Relaxed crystal structures

Ca10V6O25 (P-6), relaxed in r2SCAN:
{"group": "P-6", "cell": {"a": 9.944, "c": 6.86}, "sites": [["Ca", "2g", 0, 0, 0.2448], ["Ca", "2h", "1/3", "2/3", 0.2512], ["Ca", "3j", 0.4591, 0.1013, 0], ["Ca", "3k", 0.3834, 0.3233, 0.5], ["V", "3j", 0.0862, 0.72, 0], ["V", "3k", 0.0264, 0.3044, 0.5], ["O", "1e", "2/3", "1/3", 0], ["O", "3j", 0.0241, 0.8504, 0], ["O", "3j", 0.19, 0.4749, 0], ["O", "3k", 0.076, 0.8802, 0.5], ["O", "3k", 0.1582, 0.4981, 0.5], ["O", "6l", 0.0215, 0.6002, 0.1979], ["O", "6l", 0.3436, 0.097, 0.3069]]}

TlVO3 (Pbcm), relaxed in r2SCAN:
{"group": "Pbcm", "cell": {"a": 5.226, "b": 11.091, "c": 5.749}, "sites": [["Tl", "4d", 0.9337, 0.4032, 0.25], ["V", "4d", 0.4657, 0.1658, 0.25], ["O", "4d", 0.1507, 0.1556, 0.25], ["O", "4d", 0.5883, 0.0303, 0.25], ["O", "4c", 0.5745, 0.25, 0]]}

VSbO4 (C2/c), relaxed in r2SCAN:
{"group": "I2/a", "cell": {"a": 5.007, "b": 12.019, "c": 5.285, "beta": 91.09}, "sites": [["Sb", "4e", 0.25, 0.6552, 0], ["V", "4e", 0.25, 0.1372, 0], ["O", "8f", 0.5222, 0.2162, 0.1584], ["O", "8f", 0.3766, 0.4397, 0.2775]]}
